Relaxed point defects in Pd27Ti25Sn26 (R3)

Each is one defect in a periodic cell, named by the atoms that it adds and removes. Nearby atoms may have rearranged, and its site needn't be the most stable one. Unless it was free, the lattice is the bulk crystal's, which may come from another functional.

One Ti vacancy (Pd27Sn26Ti24), relaxed in r2SCAN:
77
Lattice="-7.8694 4.5434 7.1279 -7.8694 -4.5434 -7.1279 0 -9.0868 7.1279" pbc="T T T"
Pd -7.798 -4.613 -4.469
Ti -8.501 -7.013 -3.561
Ti -5.428 -3.826 -3.555
Sn -12.014 -3.484 -1.85
Sn -6.655 -8.719 -1.779
Sn -7.923 -4.488 -1.814
Sn -4.865 -1.392 -1.775
Pd -7.239 -11.139 -0.896
Pd -8.466 -6.97 -0.921
Pd -5.46 -3.849 -0.907
Pd -13.878 -1.805 -0.924
Pd -2.467 -0.717 -0.893
Pd -9.681 -2.794 -0.758
Ti -9.099 -9.433 0.016
Ti -6.048 -6.283 -0.007
Ti -10.3 -5.224 -0.012
Ti -3.03 -3.165 0.005
Ti -7.286 -2.093 -0.011
Ti -11.461 -1.048 -0.016
Sn -8.457 -6.926 1.746
Sn -13.893 -1.781 1.727
Sn -7.307 -11.181 1.795
Sn -4.242 -8.042 1.788
Sn -12.707 -5.943 1.782
Sn -5.452 -3.828 1.772
Sn -9.693 -2.796 1.848
Sn -2.428 -0.65 1.798
Sn -6.717 0.332 1.758
Pd -9.036 -9.33 2.611
Pd -4.34 1.014 2.615
Pd -4.847 -10.498 2.673
Pd -6.04 -6.275 2.67
Pd -10.297 -5.246 2.685
Pd -14.532 -4.194 2.678
Pd -3.017 -3.136 2.663
Pd -7.267 -2.1 2.687
Pd -11.523 -1.043 2.685
Ti -6.667 -8.729 3.57
Ti -10.872 -7.714 3.554
Ti -3.636 -5.584 3.562
Ti -7.864 -4.544 3.573
Ti -12.105 -3.509 3.58
Ti -4.845 -1.385 3.573
Ti -9.087 -0.351 3.571
Sn -9.093 -9.503 5.285
Sn -6.054 -6.287 5.344
Sn -10.288 -5.251 5.349
Sn -3.031 -3.139 5.349
Sn -13.324 -8.401 5.352
Sn -1.802 -7.347 5.362
Sn -7.263 -2.099 5.352
Sn -11.506 -1.054 5.353
Sn -8.465 2.111 5.358
Pd -6.677 -8.729 6.225
Pd -10.886 -7.701 6.234
Pd -3.634 -5.585 6.236
Pd -7.871 -4.542 6.238
Pd -12.103 -3.502 6.243
Pd -4.845 -1.377 6.234
Pd -9.084 -0.348 6.239
Pd -0.007 -9.08 7.13
Ti -4.239 -8.011 7.148
Ti -8.477 -6.995 7.118
Ti -12.683 -5.954 7.137
Ti -5.442 -3.844 7.131
Ti -9.684 -2.803 7.135
Ti -6.662 0.328 7.12
Sn -10.89 -7.697 8.909
Sn -3.59 -5.623 8.946
Sn -7.865 -4.549 8.907
Sn -9.08 -0.362 8.914
Pd -8.484 -6.986 9.812
Pd -5.443 -3.847 9.796
Pd -9.686 -2.805 9.812
Ti -6.032 -6.299 10.663
Ti -10.288 -5.245 10.686
Ti -7.256 -2.11 10.683
